Relaxed point defects in Ga2GeTe (I-42d)

Each is one defect in a periodic cell, named by the atoms that it adds and removes. Nearby atoms may have rearranged, and its site needn't be the most stable one. Unless it was free, the lattice is the bulk crystal's, which may come from another functional.

One interstitial Ge atom (Ga24Ge13Te12, charge -4), loosely relaxed in r2SCAN+rVV10:
49
Lattice="2.9673 -8.902 -5.9388 2.9673 8.902 -5.9388 8.902 -2.9673 5.9388" pbc="T T T"
Ge 5.976 -2.951 -8.829
Ga 7.486 -1.665 -7.42
Ga 4.393 1.837 -7.413
Ga 4.698 -4.054 -7.048
Ge 9.032 -2.868 -5.975
Te 5.924 0.066 -5.939
Te 5.938 5.89 -5.924
Ge 3.037 8.838 -5.914
Ge 3.144 -2.877 -5.754
Te 6.096 -5.822 -5.717
Ga 4.248 -7.429 -4.454
Ga 7.696 1.508 -4.46
Ga 13.651 -4.439 -4.389
Ga 10.19 -1.385 -4.438
Ga 4.14 4.42 -4.44
Ga 7.957 -4.388 -4.347
Ga 4.255 -1.337 -4.298
Ge 9.098 -6.13 -3.097
Ge 2.678 0.012 -3.111
Te 6.036 -8.887 -2.993
Ge 2.975 -5.95 -2.991
Te 5.949 -2.999 -2.966
Ge 8.834 -0.019 -2.973
Te 5.957 3.052 -2.97
Te 11.906 -2.962 -2.944
Te 11.784 2.834 -2.899
Ga 3.946 1.505 -1.755
Ga 7.597 4.991 -1.673
Ga 10.675 -5.091 -1.605
Ga 10.621 -10.528 -1.467
Ga 7.499 -7.123 -1.513
Ga 4.461 -4.748 -1.491
Ga 1.448 -1.352 -1.528
Ga 7.309 -1.196 -1.475
Ga 9.66 0.676 -0.776
Ge 5.544 0.258 -0.588
Te 8.973 -3.467 -0.502
Te 8.867 3.197 -0.063
Te 9.007 -8.847 0.019
Ge 5.981 -5.928 -0.002
Ge 11.784 -0.091 0.108
Ge 8.082 -0.662 0.908
Ga 6.921 1.476 0.978
Ga 10.255 -1.732 1.239
Ga 4.97 -1.307 1.201
Ga 7.382 -4.474 1.388
Ga 10.684 -7.311 1.555
Ge 6.247 -2.734 2.73
Te 9.296 0.146 3.496

One interstitial Ge atom (Ga24Ge13Te12, charge +1, atomic moments summing to 0.6 μB), relaxed in r2SCAN+rVV10:
49
Lattice="2.9673 -8.902 -5.9388 2.9673 8.902 -5.9388 8.902 -2.9673 5.9388" pbc="T T T"
Ge 5.947 -2.936 -8.885
Ge 5.927 2.947 -8.884
Ga 4.536 -4.18 -7.366
Ga 7.416 -1.697 -7.402
Ga 4.436 1.717 -7.41
Ge 3.004 -8.895 -5.907
Te 5.971 -5.96 -5.927
Ge 2.995 -2.999 -5.933
Ge 8.884 -2.906 -5.916
Te 5.931 0.021 -5.915
Te 11.876 -0.009 -5.915
Ge 2.979 3.03 -5.944
Ga 7.697 -4.461 -4.482
Ga 4.225 -1.51 -4.465
Ga 4.214 -7.41 -4.423
Ga 13.634 -4.408 -4.406
Ga 10.139 -1.473 -4.411
Ga 7.665 1.526 -4.429
Ga 4.205 4.509 -4.429
Te 5.952 -8.899 -2.962
Te 5.903 -3.059 -3.014
Ge 8.903 0.033 -2.953
Te 5.965 3.046 -2.964
Ge 8.864 -5.91 -2.941
Te 11.855 -2.98 -2.943
Ge 3.107 -0.036 -2.915
Ga 7.351 -1.324 -1.584
Ga 10.499 1.393 -1.589
Ga 7.424 -7.188 -1.465
Ga 10.427 -4.768 -1.483
Ga 4.438 -4.746 -1.451
Ga 4.549 1.306 -1.498
Ga 7.41 4.85 -1.486
Ga 10.392 -10.677 -1.428
Ga 1.546 -1.182 -1.439
Ge 5.96 -5.943 0.002
Te 2.997 -2.958 0.011
Te 8.943 -3.039 0.011
Ge 5.959 -0.021 -0.02
Te 8.893 3.137 -0.035
Ge 8.911 0.038 0.077
Ga 10.681 -7.447 1.483
Ga 7.154 -4.444 1.484
Ga 4.728 -1.469 1.51
Ga 7.146 1.537 1.539
Ga 10.77 -1.513 1.584
Te 8.995 -5.849 2.911
Ge 5.971 -2.938 2.961
Te 8.944 -0.023 3.097

One interstitial Ge atom (Ga24Ge13Te12, charge -1, atomic moments summing to 0.6 μB), loosely relaxed in r2SCAN+rVV10:
49
Lattice="2.9673 -8.902 -5.9388 2.9673 8.902 -5.9388 8.902 -2.9673 5.9388" pbc="T T T"
Ge 5.947 0 -11.844
Ge 5.913 -3.046 -8.91
Ga 4.015 2.055 -7.769
Ga 4.417 -4.222 -7.416
Ga 7.321 -1.791 -7.409
Te 6.155 0.71 -7.351
Te 5.917 -5.938 -5.926
Ge 8.842 -2.931 -5.894
Ge 8.826 2.836 -5.89
Te 5.94 5.917 -5.893
Ge 2.97 2.988 -5.815
Ge 6.49 -0.611 -5.147
Ga 4.321 -1.482 -4.475
Ga 10.061 -1.396 -4.48
Ga 4.132 -7.401 -4.383
Ga 7.639 -4.45 -4.406
Ga 13.633 -4.439 -4.398
Ga 4.279 4.411 -4.385
Ga 7.758 1.333 -4.292
Te 6.018 -8.991 -3.055
Ge 2.843 -5.702 -3.133
Te 11.74 -2.962 -3.095
Ge 8.87 -5.968 -2.968
Ge 3.006 -0.065 -2.965
Ge 8.895 5.906 -2.956
Te 5.981 2.928 -2.912
Te 11.835 2.983 -2.937
Te 5.897 -3.087 -2.829
Ge 9.067 0.021 -2.787
Ga 10.373 -10.681 -1.455
Ga 7.357 -7.204 -1.508
Ga 10.346 -4.673 -1.541
Ga 7.466 -1.264 -1.486
Ga 1.496 -1.23 -1.454
Ga 4.438 1.213 -1.466
Ga 4.35 -4.838 -1.408
Ga 7.385 4.739 -1.432
Ga 10.432 1.284 -1.281
Ge 11.907 -5.786 -0.087
Te 8.895 -8.879 -0.024
Te 8.884 -3.014 0.043
Ge 5.976 -0.015 -0.04
Te 8.874 3.014 0.052
Ga 10.578 -7.191 1.327
Ga 7.09 -4.514 1.486
Ga 10.649 -1.555 1.518
Ga 4.796 -1.494 1.466
Ga 7.147 1.462 1.493
Te 8.888 -0.048 2.981

One interstitial Ge atom (Ga24Ge13Te12, charge -3, atomic moments summing to 0.5 μB), loosely relaxed in r2SCAN+rVV10:
49
Lattice="2.9673 -8.902 -5.9388 2.9673 8.902 -5.9388 8.902 -2.9673 5.9388" pbc="T T T"
Ge 5.951 -2.984 -8.83
Ga 4.433 1.837 -7.46
Ga 7.432 -1.668 -7.417
Ga 4.611 -4.11 -7.15
Ge 8.986 -2.844 -5.975
Ge 3.044 -2.903 -5.852
Te 5.926 0.078 -5.939
Ge 2.959 2.977 -5.917
Te 5.937 5.918 -5.945
Ge 3.018 8.813 -5.884
Te 6.118 -5.876 -5.819
Ga 4.257 -7.403 -4.509
Ga 13.649 -4.469 -4.372
Ga 7.9 -4.382 -4.397
Ga 4.246 -1.427 -4.393
Ga 10.177 -1.372 -4.449
Ga 7.714 1.508 -4.429
Ga 4.178 4.445 -4.43
Ge 9.011 -6.057 -3.075
Ge 2.758 -0.055 -3.13
Te 5.995 -8.882 -3.001
Ge 2.996 -5.933 -3.033
Te 5.934 -3.026 -3.036
Te 11.904 -2.944 -2.974
Te 5.974 3.057 -2.971
Ge 8.917 0.025 -2.923
Te 11.776 2.849 -2.924
Ga 4.146 1.355 -1.776
Ga 7.534 5.022 -1.67
Ga 10.574 -4.951 -1.637
Ga 7.368 -1.265 -1.563
Ga 7.456 -7.119 -1.519
Ga 4.454 -4.738 -1.493
Ga 1.418 -1.328 -1.549
Ga 10.496 -10.643 -1.409
Ga 9.626 0.685 -0.642
Te 8.92 -3.312 -0.398
Ge 5.72 0.176 -0.44
Te 8.859 3.26 -0.083
Te 8.988 -8.838 -0.021
Ge 5.969 -5.919 0
Ga 6.987 1.625 1.044
Ga 10.466 -1.685 1.189
Ge 8.144 -0.497 1.191
Ga 4.848 -1.313 1.267
Ga 7.319 -4.465 1.432
Ga 10.654 -7.316 1.542
Ge 6.158 -2.739 2.744
Te 9.481 -0.25 3.569

One interstitial Ga atom (Ga25Ge12Te12, charge +3), relaxed in r2SCAN+rVV10:
49
Lattice="2.9673 -8.902 -5.9388 2.9673 8.902 -5.9388 8.902 -2.9673 5.9388" pbc="T T T"
Ge 6.087 -3.061 -8.876
Te 8.866 0.012 -8.92
Ga 4.434 1.696 -7.532
Ga 4.493 -4.279 -7.355
Ga 7.374 -1.57 -7.339
Ge 8.799 -2.97 -5.953
Te 5.928 -6.016 -5.922
Te 11.843 -0.012 -5.936
Te 5.857 0.077 -5.906
Ga 7.624 -4.48 -4.467
Ga 13.637 -4.465 -4.496
Ga 4.19 -1.544 -4.463
Ga 10.126 -1.533 -4.502
Ga 7.76 1.46 -4.47
Ga 4.439 4.391 -4.471
Ga 4.145 -7.412 -4.411
Ge 2.945 -5.865 -2.97
Ge 8.876 -5.944 -3.001
Te 5.916 -3.003 -2.993
Te 11.85 -3.034 -2.997
Ge 2.972 -0.059 -2.982
Ge 8.897 -0.102 -2.99
Te 5.988 2.872 -2.957
Ga 10.351 1.263 -1.608
Ga 7.253 4.83 -1.622
Ga 7.411 -7.175 -1.502
Ga 10.366 -4.759 -1.52
Ga 4.459 -4.715 -1.467
Ga 1.485 -1.264 -1.5
Ga 7.409 -1.296 -1.498
Ga 4.431 1.172 -1.497
Ga 10.243 -10.774 -1.341
Ge 5.936 -0.038 -0.055
Te 8.811 3.038 -0.14
Ge 5.957 -5.938 -0.022
Ge 11.867 -5.941 -0.045
Te 8.904 -3.011 -0.047
Te 3.018 -2.946 -0.023
Ge 0.057 -0.009 -0.004
Ge 11.847 0.039 0.024
Ga 10.623 -7.41 1.45
Ga 7.072 1.483 1.424
Ga 7.158 -4.456 1.46
Ga 10.62 -1.593 1.473
Ga 4.705 -1.442 1.493
Ga 10.475 1.539 1.514
Te 8.906 -5.917 2.937
Ge 5.929 -2.962 2.92
Te 8.818 -0.079 2.97

One interstitial Ga atom (Ga25Ge12Te12, charge +1), relaxed in r2SCAN+rVV10:
49
Lattice="2.9673 -8.902 -5.9388 2.9673 8.902 -5.9388 8.902 -2.9673 5.9388" pbc="T T T"
Ge 5.942 -2.952 -8.908
Ge 5.901 2.939 -8.897
Ga 4.506 -4.172 -7.389
Ga 7.413 -1.728 -7.425
Ga 4.414 1.695 -7.434
Ge 2.988 -8.893 -5.932
Te 5.945 -5.955 -5.937
Ge 2.974 -2.991 -5.941
Ge 8.881 -2.954 -5.944
Te 5.915 -0.006 -5.938
Te 11.863 -0.005 -5.934
Ge 8.896 2.958 -5.936
Te 5.94 5.928 -5.919
Ga 7.666 -4.457 -4.477
Ga 4.197 -1.513 -4.464
Ga 10.12 -1.495 -4.461
Ga 7.647 1.492 -4.458
Ga 4.192 -7.417 -4.435
Ga 13.631 -4.428 -4.438
Ga 4.187 4.472 -4.445
Te 5.935 -8.901 -2.969
Te 5.867 -3.065 -3.014
Te 11.842 -2.993 -2.974
Ge 8.893 0.005 -3
Te 5.936 2.996 -2.973
Ge 8.832 -5.885 -2.921
Ge 3.086 -0.048 -2.908
Ga 7.321 -1.314 -1.618
Ga 10.49 1.328 -1.633
Ga 10.376 -10.669 -1.459
Ga 7.394 -7.184 -1.462
Ga 4.402 -4.759 -1.453
Ga 10.403 -4.745 -1.481
Ga 4.518 1.269 -1.473
Ga 7.397 4.751 -1.491
Ga 1.53 -1.205 -1.445
Te 8.915 -3.019 0.008
Ge 5.961 -0.017 0.007
Ge 11.873 0.031 -0.02
Te 8.905 3.027 -0.006
Ga 8.924 -0.008 0.07
Ga 10.659 -7.441 1.475
Ga 7.134 -4.444 1.476
Ga 4.705 -1.484 1.501
Ga 10.767 -1.531 1.575
Ga 7.089 1.537 1.571
Te 8.979 -5.843 2.899
Ge 5.938 -2.961 2.97
Te 8.933 0.005 3.063

One interstitial Ga atom (Ga25Ge12Te12, charge +2, atomic moments summing to 0.6 μB), relaxed in r2SCAN+rVV10:
49
Lattice="2.9673 -8.902 -5.9388 2.9673 8.902 -5.9388 8.902 -2.9673 5.9388" pbc="T T T"
Ge 6.035 -3.006 -8.889
Ga 4.461 1.696 -7.505
Ga 4.476 -4.252 -7.364
Ga 7.42 -1.627 -7.363
Te 5.933 -5.989 -5.934
Ge 8.843 -2.975 -5.945
Te 5.881 0.027 -5.94
Te 11.846 -0.023 -5.935
Ga 7.646 -4.48 -4.468
Ga 13.628 -4.429 -4.468
Ga 4.193 -1.532 -4.463
Ga 10.127 -1.515 -4.479
Ga 7.709 1.457 -4.477
Ga 4.375 4.417 -4.481
Ga 4.164 -7.414 -4.432
Te 5.919 -8.891 -2.984
Ge 2.959 -5.893 -2.98
Ge 8.886 -5.942 -2.989
Te 5.928 -2.998 -2.995
Te 11.854 -3.008 -2.986
Ge 2.974 -0.056 -2.984
Ge 8.883 -0.066 -2.997
Te 5.946 2.889 -2.974
Ga 10.361 1.241 -1.589
Ga 7.266 4.802 -1.615
Ga 7.418 -7.174 -1.491
Ga 4.463 -4.718 -1.483
Ga 10.375 -4.744 -1.509
Ga 1.482 -1.253 -1.496
Ga 7.409 -1.278 -1.502
Ga 4.427 1.184 -1.496
Ga 10.265 -10.765 -1.38
Ge 5.938 -0.027 -0.05
Te 8.808 3.04 -0.114
Ge 5.942 -5.947 -0.019
Ge 11.862 -5.941 -0.028
Te 3.012 -2.953 -0.027
Te 8.889 -3.011 -0.037
Ge 0.04 -0.005 -0.006
Ge 11.868 -0.004 -0.018
Ga 10.623 -7.421 1.46
Ga 7.147 -4.465 1.467
Ga 10.62 -1.587 1.468
Ga 4.71 -1.452 1.478
Ga 7.09 1.467 1.457
Ga 10.46 1.514 1.485
Te 8.901 -5.921 2.944
Ge 5.912 -2.974 2.923
Te 8.816 -0.105 3.014

Te in place of one Ga atom (Ga23Ge12Te13, charge +3), relaxed in r2SCAN+rVV10:
48
Lattice="2.9673 -8.902 -5.9388 2.9673 8.902 -5.9388 8.902 -2.9673 5.9388" pbc="T T T"
Ge 5.967 -3.016 -8.917
Ge 5.818 3.032 -8.808
Te 9.019 -0.235 -8.69
Ga 4.286 -4.107 -7.522
Ga 4.424 1.605 -7.37
Ga 7.326 -1.83 -7.316
Te 6.017 -5.7 -6.158
Ge 2.998 2.965 -5.954
Ge 8.997 -2.967 -5.944
Te 5.943 -0.028 -5.885
Te 5.938 5.933 -5.92
Te 4.357 -7.42 -4.474
Ga 4.232 4.412 -4.46
Ga 7.665 -4.374 -4.422
Ga 4.163 -1.475 -4.433
Ga 10.122 -1.462 -4.415
Ga 7.702 1.49 -4.442
Ga 13.558 -4.462 -4.348
Ge 8.896 -5.939 -3.003
Te 5.898 -2.952 -2.968
Ge 2.942 0.02 -2.972
Te 5.973 2.976 -2.975
Te 11.828 -2.993 -2.942
Ge 8.892 0.014 -2.947
Ga 10.345 -10.525 -1.529
Ga 7.419 -7.129 -1.465
Ga 4.483 -4.683 -1.45
Ga 10.279 -4.681 -1.453
Ga 1.514 -1.276 -1.504
Ga 7.386 -1.211 -1.488
Ga 4.468 1.23 -1.539
Ga 10.422 1.213 -1.498
Ga 7.463 4.684 -1.495
Ge 11.746 5.847 -0.102
Te 8.902 -8.883 0.009
Ge 5.942 -5.924 0.02
Ge 11.827 -5.864 -0.016
Te 8.868 -2.927 -0.004
Ge 5.915 0.045 -0.01
Te 8.954 2.975 -0.007
Ga 10.637 -7.407 1.406
Ga 7.164 1.52 1.435
Ga 7.207 -4.454 1.479
Ga 4.782 -1.527 1.461
Ga 10.651 -1.488 1.452
Te 8.881 0.021 2.902
Te 8.932 -5.951 2.962
Ge 5.984 -3.002 2.971

Te in place of one Ga atom (Ga23Ge12Te13, charge +1), relaxed in r2SCAN+rVV10:
48
Lattice="2.9673 -8.902 -5.9388 2.9673 8.902 -5.9388 8.902 -2.9673 5.9388" pbc="T T T"
Ge 5.928 -2.899 -8.999
Ge 5.857 2.982 -8.856
Te 9.022 -0.4 -8.566
Ga 4.281 -4.003 -7.641
Ga 4.436 1.615 -7.403
Ga 7.331 -1.976 -7.245
Te 6.042 -5.532 -6.325
Ge 3.007 2.962 -5.964
Te 5.95 -0.04 -5.908
Te 11.886 -0.034 -5.868
Ge 8.947 -3.058 -5.822
Te 4.565 -7.366 -4.471
Ga 4.173 -1.477 -4.458
Ga 4.199 4.461 -4.473
Ga 7.666 -4.498 -4.373
Ga 13.611 -4.328 -4.444
Ga 10.092 -1.468 -4.405
Ga 7.677 1.509 -4.442
Te 5.903 -2.971 -2.979
Ge 2.964 0.025 -2.994
Te 5.961 3.012 -2.984
Ge 8.82 -6.049 -2.943
Te 11.801 -3.004 -2.944
Ge 8.866 0.026 -2.944
Ga 10.368 -10.535 -1.548
Ga 4.48 -4.711 -1.465
Ga 10.23 -4.721 -1.458
Ga 1.533 -1.214 -1.482
Ga 7.33 -1.177 -1.478
Ga 10.412 1.215 -1.494
Ga 4.416 1.306 -1.53
Ga 7.395 -7.289 -1.423
Ga 7.454 4.714 -1.447
Ge 5.957 -5.955 0.001
Ge 11.818 -5.872 -0.035
Te 2.99 -2.962 0.007
Te 8.838 -2.918 -0.009
Ge 5.852 0.073 0.002
Te 8.969 2.986 0.001
Ga 10.675 -7.42 1.434
Ga 10.646 -1.486 1.444
Ga 7.154 1.526 1.442
Ga 7.21 -4.491 1.491
Ga 4.769 -1.515 1.511
Te 8.878 0.031 2.883
Te 8.961 -5.944 2.98
Ge 5.99 -3.02 2.972
Ge 8.852 -2.915 5.845

Te in place of one Ga atom (Ga23Ge12Te13, charge +2, atomic moments summing to 0.6 μB), relaxed in r2SCAN+rVV10:
48
Lattice="2.9673 -8.902 -5.9388 2.9673 8.902 -5.9388 8.902 -2.9673 5.9388" pbc="T T T"
Ge 5.941 -2.959 -8.955
Ge 5.837 3.007 -8.83
Te 9.04 -0.334 -8.614
Ga 4.266 -4.05 -7.586
Ga 4.426 1.614 -7.386
Ga 7.325 -1.905 -7.275
Te 6.022 -5.616 -6.25
Ge 3 2.965 -5.957
Ge 8.979 -3.013 -5.886
Te 5.947 -0.031 -5.899
Te 11.88 -0.008 -5.895
Te 5.95 5.93 -5.921
Te 4.467 -7.394 -4.462
Ga 4.164 -1.468 -4.452
Ga 4.212 4.437 -4.463
Ga 7.662 -4.434 -4.405
Ga 13.583 -4.391 -4.397
Ga 10.111 -1.467 -4.406
Ga 7.695 1.497 -4.442
Ge 8.854 -5.995 -2.982
Te 5.895 -2.959 -2.981
Ge 2.948 0.028 -2.991
Te 5.971 2.996 -2.983
Te 11.811 -3.001 -2.938
Ge 8.879 0.017 -2.944
Ga 10.362 -10.539 -1.531
Ga 4.484 -4.7 -1.458
Ga 10.239 -4.698 -1.457
Ga 1.536 -1.239 -1.485
Ga 7.347 -1.189 -1.488
Ga 10.417 1.212 -1.495
Ga 4.442 1.27 -1.546
Ga 7.465 4.697 -1.474
Ga 7.413 -7.208 -1.442
Ge 11.793 5.916 -0.089
Ge 5.952 -5.94 0.01
Ge 11.811 -5.859 -0.027
Te 8.842 -2.917 -0.01
Ge 5.877 0.065 -0.007
Te 8.966 2.981 -0.005
Ga 10.657 -7.409 1.425
Ga 10.64 -1.485 1.443
Ga 7.159 1.526 1.431
Ga 7.216 -4.481 1.487
Ga 4.792 -1.53 1.48
Te 8.872 0.024 2.891
Te 8.953 -5.948 2.983
Ge 5.998 -3.018 2.973

Ga in place of one Te atom (Ga25Ge12Te11, charge +3), loosely relaxed in r2SCAN+rVV10:
48
Lattice="2.9673 -8.902 -5.9388 2.9673 8.902 -5.9388 8.902 -2.9673 5.9388" pbc="T T T"
Ge 5.883 -2.964 -8.948
Ga 7.448 -1.797 -7.524
Ga 4.408 1.798 -7.533
Ga 4.462 -4.232 -7.447
Ge 2.996 -2.963 -5.995
Ge 8.871 2.906 -5.963
Te 5.955 -5.911 -5.946
Ge 8.853 -2.932 -5.891
Ge 2.97 2.918 -5.888
Te 5.944 5.901 -5.942
Ga 5.773 0.189 -5.78
Ga 13.646 -4.456 -4.563
Ga 4.23 -7.409 -4.511
Ga 10.185 -1.465 -4.493
Ga 4.225 4.436 -4.453
Ga 7.656 -4.446 -4.415
Ga 4.169 -1.547 -4.401
Ga 7.717 1.498 -4.383
Te 5.916 -8.885 -2.971
Ge 3.002 -5.934 -3.006
Ge 8.913 -5.929 -2.974
Te 5.91 -2.988 -2.951
Te 11.895 -2.962 -3.011
Ge 8.878 -0.099 -2.973
Ge 3.004 0.077 -3.003
Te 5.924 2.949 -2.969
Te 11.855 2.932 -2.992
Ge 8.865 5.95 -2.985
Ga 10.424 -10.66 -1.543
Ga 7.436 -7.17 -1.497
Ga 4.434 -4.736 -1.468
Ga 10.4 -4.684 -1.51
Ga 1.55 -1.318 -1.533
Ga 10.361 1.216 -1.526
Ga 7.396 4.74 -1.506
Ga 7.4 -1.28 -1.444
Ga 4.457 1.252 -1.441
Ge 0.073 0.018 -0.08
Te 8.935 -8.928 -0.045
Te 8.87 -3.019 0.003
Ge 5.943 0.007 -0.003
Te 8.884 2.971 -0.03
Ga 10.619 -7.42 1.449
Ga 7.121 -4.479 1.513
Ga 4.694 -1.471 1.463
Ga 10.559 -1.505 1.483
Ga 7.153 1.499 1.472
Te 8.897 0.009 2.939

Ga in place of one Te atom (Ga25Ge12Te11, charge -1, atomic moments summing to 1.2 μB), relaxed in r2SCAN+rVV10:
48
Lattice="2.9673 -8.902 -5.9388 2.9673 8.902 -5.9388 8.902 -2.9673 5.9388" pbc="T T T"
Ge 5.935 0.004 -11.862
Ge 5.964 -2.946 -8.897
Ge 5.909 2.98 -8.904
Ga 4.451 -4.161 -7.419
Ga 7.294 -1.569 -7.366
Ga 4.635 1.595 -7.349
Ge 8.835 -2.923 -5.983
Ge 3.027 2.911 -5.965
Te 5.937 -5.923 -5.942
Ge 3.033 -2.881 -5.91
Ga 5.917 -0.027 -5.948
Ge 8.849 2.9 -5.916
Te 5.942 5.918 -5.938
Ga 10.125 -1.506 -4.474
Ga 4.397 -1.326 -4.528
Ga 7.54 1.342 -4.538
Ga 4.188 4.428 -4.451
Ga 4.193 -7.392 -4.447
Ga 13.595 -4.458 -4.446
Ga 7.679 -4.423 -4.446
Te 5.941 -8.897 -2.987
Ge 8.914 -5.921 -2.97
Te 5.921 -2.976 -2.96
Te 11.875 -2.944 -2.967
Ge 2.975 -0.067 -2.991
Ge 8.889 -0.01 -3.01
Te 5.923 2.94 -2.98
Te 11.863 2.957 -2.964
Ga 10.393 -10.642 -1.479
Ga 7.407 -7.149 -1.489
Ga 4.468 -4.734 -1.496
Ga 10.423 -4.701 -1.488
Ga 7.435 -1.255 -1.501
Ga 1.482 -1.226 -1.461
Ga 4.419 1.21 -1.494
Ga 10.396 1.179 -1.505
Ga 7.373 4.728 -1.514
Te 8.915 -8.885 -0.007
Te 8.888 -2.991 0.012
Ge 5.952 0.003 -0.035
Te 8.891 2.967 -0.022
Ga 10.689 -7.375 1.468
Ga 7.127 -4.485 1.495
Ga 4.716 -1.465 1.462
Ga 10.672 -1.502 1.495
Ga 7.152 1.482 1.478
Ge 5.924 -2.956 2.961
Te 8.913 0 2.964

Ga in place of one Te atom (Ga25Ge12Te11, charge +2, atomic moments summing to 0.6 μB), relaxed in r2SCAN+rVV10:
48
Lattice="2.9673 -8.902 -5.9388 2.9673 8.902 -5.9388 8.902 -2.9673 5.9388" pbc="T T T"
Ge 5.896 -2.962 -8.95
Ga 7.396 -1.702 -7.521
Ga 4.542 1.682 -7.488
Ga 4.462 -4.198 -7.432
Ge 3.038 -2.895 -5.958
Ge 8.828 2.883 -5.952
Te 5.954 -5.903 -5.942
Ge 8.827 -2.896 -5.924
Ga 5.82 0.023 -5.915
Ge 2.999 2.878 -5.924
Te 5.931 5.909 -5.94
Ga 4.211 -7.388 -4.507
Ga 13.607 -4.455 -4.534
Ga 10.178 -1.454 -4.503
Ga 4.213 4.417 -4.471
Ga 7.675 -4.427 -4.422
Ga 4.326 -1.436 -4.424
Ga 7.646 1.438 -4.401
Te 5.927 -8.874 -2.994
Ge 2.973 -5.913 -3.017
Ge 8.924 -5.918 -2.966
Te 11.879 -2.951 -3.009
Ge 8.88 -0.092 -2.974
Ge 2.974 0.001 -2.976
Te 5.899 2.933 -2.967
Te 11.847 2.933 -2.981
Ge 8.858 5.957 -2.983
Te 5.923 -2.998 -2.933
Ga 10.416 -10.65 -1.532
Ga 7.421 -7.153 -1.494
Ga 4.421 -4.737 -1.48
Ga 10.416 -4.676 -1.494
Ga 1.501 -1.288 -1.494
Ga 10.375 1.194 -1.522
Ga 7.366 4.74 -1.523
Ga 7.414 -1.287 -1.444
Ga 4.423 1.225 -1.449
Te 8.938 -8.893 -0.043
Te 8.861 -3.024 0.024
Ge 0.029 0.015 -0.041
Ge 5.949 0.011 -0.015
Te 8.874 2.968 -0.037
Ga 10.652 -7.37 1.442
Ga 4.701 -1.468 1.449
Ga 7.095 -4.504 1.524
Ga 10.603 -1.521 1.496
Ga 7.153 1.492 1.48
Te 8.918 0.013 2.95

Te in place of one Ge atom (Ga64Ge31Te33, charge +2), relaxed in r2SCAN+rVV10:
128
Lattice="11.8693 11.8693 0 -11.8693 11.8693 0 0 11.8693 11.8775" pbc="T T T"
Ge 5.934 5.936 0
Ge -0.004 5.959 0.003
Te -2.962 8.898 0.003
Te 2.972 8.897 0.002
Ge -5.909 11.87 0.001
Ge -0.002 11.868 0.001
Ge 5.904 11.867 0.001
Te -2.962 14.829 0.001
Te 2.971 14.828 0.001
Te 8.887 14.854 0.028
Ge -0.003 17.774 0.002
Ge 5.93 17.804 0.004
Te 2.984 20.739 0.016
Te -0.004 23.726 0.001
Ga -1.223 4.493 1.487
Ga -4.712 7.422 1.476
Ga 1.228 7.429 1.491
Ga -7.121 10.384 1.472
Ga -1.22 10.388 1.485
Ga 4.7 10.379 1.491
Ga 1.22 13.349 1.483
Ga -4.699 13.354 1.492
Ga 7.112 13.354 1.476
Ga -7.136 16.335 1.51
Ga -1.231 16.306 1.492
Ga 4.707 16.316 1.477
Ga 1.216 19.246 1.48
Ga -4.729 19.268 1.514
Ga -10.475 13.525 1.657
Ga -1.402 22.083 1.663
Te 2.962 5.929 2.969
Ge -0.001 8.906 2.969
Ge 5.926 8.902 2.973
Te -2.968 11.863 2.974
Te 2.962 11.863 2.971
Te 8.867 11.889 2.99
Ge -5.922 14.834 2.973
Ge 0.003 14.833 2.968
Ge 5.93 14.848 2.977
Ge 11.811 14.885 3.021
Te -2.967 17.795 2.975
Te 2.968 17.801 2.967
Te 8.889 17.803 2.973
Ge 0.053 20.719 3.018
Ge 5.938 20.766 2.973
Te 2.991 23.713 2.985
Ga -4.45 10.125 4.448
Ga 1.486 10.117 4.447
Ga -1.486 13.615 4.448
Ga 4.447 13.605 4.449
Ga 1.479 16.057 4.443
Ga -1.48 7.679 4.45
Ga -7.399 13.632 4.475
Ga -10.375 16.077 4.475
Ga -4.451 16.058 4.459
Ga 7.417 16.058 4.456
Ga -7.418 19.54 4.459
Ga -1.493 19.522 4.482
Ga 4.452 19.547 4.457
Ga -4.468 21.963 4.474
Ga 1.486 22.002 4.492
Ga -1.487 25.469 4.503
Ge 2.965 8.905 5.933
Te 0.007 11.863 5.932
Ge -2.97 14.833 5.935
Ge 2.973 14.854 5.926
Te -5.93 17.797 5.94
Te 0.01 17.791 5.945
Te 5.94 17.802 5.94
Ge -2.968 20.77 5.95
Ge 2.974 20.768 5.949
Ge 8.892 20.763 5.931
Te -5.924 23.736 5.936
Te 0.002 23.73 5.949
Te 5.934 23.728 5.934
Ge 2.962 26.704 5.946
Te -0.001 29.672 5.946
Ge 8.886 14.846 5.954
Ga -1.729 10.38 7.385
Ga -4.211 13.357 7.402
Ga 1.736 13.357 7.378
Ga -7.673 16.316 7.42
Ga -1.769 16.337 7.407
Ga 4.191 16.325 7.422
Ga -10.098 19.266 7.404
Ga -4.195 19.283 7.422
Ga 1.74 19.291 7.43
Ga 7.679 19.287 7.425
Ga -7.655 22.24 7.405
Ga -1.748 22.25 7.435
Ga 4.19 22.258 7.431
Ga -4.19 25.218 7.434
Ga 1.748 25.222 7.432
Ga -1.737 28.185 7.433
Ge 3.024 11.93 8.858
Te 5.934 14.843 8.91
Te 0.025 14.859 8.89
Ge -2.963 17.815 8.91
Ge 2.979 17.813 8.905
Ge 8.898 17.803 8.906
Te -5.935 20.767 8.91
Te -0.003 20.767 8.91
Te 5.931 20.761 8.911
Ge -2.961 23.742 8.912
Ge 2.968 23.737 8.91
Ge 8.858 23.684 8.863
Te -0.002 26.697 8.909
Te 5.933 26.695 8.908
Ge 2.969 29.661 8.906
Te -0.018 32.602 8.896
Ga -1.651 13.269 10.222
Ga -10.213 22.345 10.215
Ga -4.468 16.597 10.37
Ga 1.487 16.622 10.404
Ga -7.402 19.003 10.368
Ga -1.487 19.036 10.391
Ga 4.45 19.027 10.403
Ga -4.437 22.508 10.389
Ga 1.484 22.516 10.396
Ga 7.378 22.517 10.397
Ga -7.373 24.957 10.396
Ga -1.48 24.956 10.397
Ga 4.441 24.963 10.387
Ga -4.444 28.448 10.405
Ga 1.489 28.436 10.389
Ga -1.483 30.853 10.406
Te 2.999 14.847 11.853
Te 8.882 20.747 11.863
